Relaxed crystal structures

MnFeSnSe3 (P4/nmm), relaxed in r2SCAN+rVV10:
{"group": "P4/nmm", "origin": 2, "cell": {"a": 3.991, "c": 18.161}, "sites": [["Mn", "2a", 0.75, 0.25, 0], ["Fe", "2b", 0.75, 0.25, 0.5], ["Sn", "2c", 0.25, 0.25, 0.2529], ["Se", "2c", 0.25, 0.25, 0.4245], ["Se", "2c", 0.25, 0.25, 0.7068], ["Se", "2c", 0.25, 0.25, 0.9173]]}

MnFeSnSe3 (Cmcm), relaxed in r2SCAN+rVV10:
{"group": "Cmcm", "cell": {"a": 3.91, "b": 13.355, "c": 9.924}, "sites": [["Mn", "4a", 0, 0, 0], ["Fe", "4c", 0, 0.4692, 0.25], ["Sn", "4c", 0, 0.7601, 0.25], ["Se", "4c", 0, 0.0805, 0.25], ["Se", "8f", 0, 0.3636, 0.0572]]}

MnFeSnSe3 (R3m), relaxed in r2SCAN+rVV10:
{"group": "R3m", "cell": {"a": 4.058, "c": 31.618}, "sites": [["Se", "3a", 0, 0, 0], ["Fe", "3a", 0, 0, 0.6916], ["Se", "3a", 0, 0, 0.769], ["Mn", "3a", 0, 0, 0.4626], ["Se", "3a", 0, 0, 0.5423], ["Sn", "3a", 0, 0, 0.2578]]}

MnFeSnSe3 (P-1), relaxed in r2SCAN+rVV10:
{"group": "P-1", "cell": {"a": 4.044, "b": 4.046, "c": 17.052, "alpha": 89.8, "beta": 89.79, "gamma": 88.86}, "sites": [["Mn", "2i", 0.1959, 0.1953, 0.4248], ["Fe", "2i", 0.2499, 0.25, 0.0004], ["Sn", "2i", 0.248, 0.2475, 0.7434], ["Se", "2i", 0.2489, 0.2486, 0.2756], ["Se", "2i", 0.2513, 0.7511, 0.9196], ["Se", "2i", 0.2621, 0.2622, 0.5769]]}

MnFeSnSe3 (P21/m), relaxed in r2SCAN+rVV10:
{"group": "P2_1/m", "cell": {"a": 3.979, "b": 3.966, "c": 85.199, "beta": 88.29}, "sites": [["Fe", "2e", 0.7236, 0.25, 0.0004], ["Se", "2e", 0.2053, 0.25, 0.0172], ["Se", "2e", 0.6818, 0.75, 0.0473], ["Fe", "2e", 0.6106, 0.25, 0.0649], ["Fe", "2e", 0.1636, 0.75, 0.064], ["Se", "2e", 0.0923, 0.25, 0.0816], ["Se", "2e", 0.5685, 0.75, 0.1117], ["Fe", "2e", 0.4964, 0.25, 0.1292], ["Fe", "2e", 0.0512, 0.75, 0.1283], ["Se", "2e", -0.0215, 0.25, 0.146], ["Sn", "2e", 0.4678, 0.75, 0.1797], ["Se", "2e", 0.9615, 0.25, 0.188], ["Se", "2e", 0.4452, 0.75, 0.2125], ["Sn", "2e", 0.9397, 0.25, 0.2201], ["Sn", "2e", 0.4185, 0.25, 0.2532], ["Se", "2e", 0.914, 0.75, 0.2603], ["Se", "2e", 0.3976, 0.25, 0.286], ["Sn", "2e", 0.8933, 0.75, 0.293], ["Sn", "2e", 0.3719, 0.75, 0.3261], ["Se", "2e", 0.868, 0.25, 0.3313], ["Mn", "2e", 0.8619, 0.25, 0.3614], ["Se", "2e", 0.3527, 0.75, 0.3606], ["Mn", "2e", 0.3218, 0.75, 0.3915], ["Se", "2e", 0.8238, 0.25, 0.392], ["Mn", "2e", 0.8091, 0.25, 0.4228], ["Se", "2e", 0.3062, 0.75, 0.4226], ["Mn", "2e", 0.2799, 0.75, 0.4535], ["Se", "2e", 0.7815, 0.25, 0.4537], ["Mn", "2e", 0.7633, 0.25, 0.4846], ["Se", "2e", 0.2619, 0.75, 0.4845]]}

MnFeSnSe3 (Pm), relaxed in r2SCAN+rVV10:
{"group": "Pm", "cell": {"a": 7.465, "b": 3.832, "c": 38.669, "beta": 90.62}, "sites": [["Se", "1a", 0.25, 0, 0], ["Se", "1a", 0.7559, 0, -0.0006], ["Fe", "1a", -0.0004, 0, 0.0405], ["Fe", "1a", 0.4997, 0, 0.0393], ["Fe", "1b", 0.2268, 0.5, 0.041], ["Fe", "1b", 0.7282, 0.5, 0.0405], ["Se", "1b", -0.0266, 0.5, 0.0802], ["Se", "1b", 0.4761, 0.5, 0.0797], ["Se", "1a", 0.2255, 0, 0.1488], ["Se", "1a", 0.7252, 0, 0.1487], ["Fe", "1a", -0.017, 0, 0.188], ["Fe", "1a", 0.4835, 0, 0.1881], ["Fe", "1b", 0.2554, 0.5, 0.1891], ["Fe", "1b", 0.7549, 0.5, 0.1891], ["Se", "1b", 0.012, 0.5, 0.2286], ["Se", "1b", 0.5126, 0.5, 0.2286], ["Mn", "1b", 0.0188, 0.5, 0.3], ["Mn", "1b", 0.5177, 0.5, 0.3013], ["Se", "1a", 0.2691, 0, 0.2983], ["Se", "1a", 0.7667, 0, 0.2978], ["Mn", "1a", 0.2721, 0, 0.3669], ["Mn", "1a", 0.7716, 0, 0.3659], ["Se", "1b", 0.0222, 0.5, 0.3694], ["Se", "1b", 0.5218, 0.5, 0.3703], ["Mn", "1b", 0.0254, 0.5, 0.4423], ["Mn", "1b", 0.5209, 0.5, 0.4411], ["Se", "1a", 0.2736, 0, 0.4393], ["Se", "1a", 0.7753, 0, 0.4373], ["Mn", "1a", 0.28, 0, 0.5112], ["Mn", "1a", 0.7815, 0, 0.505], ["Se", "1b", 0.0277, 0.5, 0.51], ["Se", "1b", 0.5335, 0.5, 0.5095], ["Se", "1a", 0.295, 0, 0.5823], ["Se", "1b", 0.7955, 0.5, 0.5889], ["Sn", "1a", 0.6237, 0, 0.6255], ["Sn", "1b", 0.1297, 0.5, 0.6214], ["Se", "1a", 0.9253, 0, 0.6861], ["Se", "1b", 0.4291, 0.5, 0.689], ["Sn", "1a", 0.2571, 0, 0.7265], ["Sn", "1b", 0.7608, 0.5, 0.7254], ["Se", "1a", 0.556, 0, 0.7877], ["Se", "1b", 0.0613, 0.5, 0.7898], ["Sn", "1a", 0.8878, 0, 0.8279], ["Sn", "1b", 0.3912, 0.5, 0.8268], ["Se", "1a", 0.1807, 0, 0.8898], ["Se", "1b", 0.6955, 0.5, 0.8916], ["Sn", "1a", 0.5147, 0, 0.9288], ["Sn", "1b", 0.0218, 0.5, 0.9303]]}

MnFeSnSe3 (C2/m), relaxed in r2SCAN+rVV10:
{"group": "C2/m", "cell": {"a": 6.889, "b": 3.968, "c": 22.452, "beta": 90.79}, "sites": [["Mn", "4i", 0.1756, 0, 0.0391], ["Fe", "4i", 0.1824, 0, 0.4665], ["Sn", "4i", 0.1844, 0, 0.2237], ["Se", "4i", 0.1449, 0, 0.5756], ["Se", "4i", 0.1575, 0, 0.9229], ["Se", "4i", 0.4794, 0, 0.7097]]}
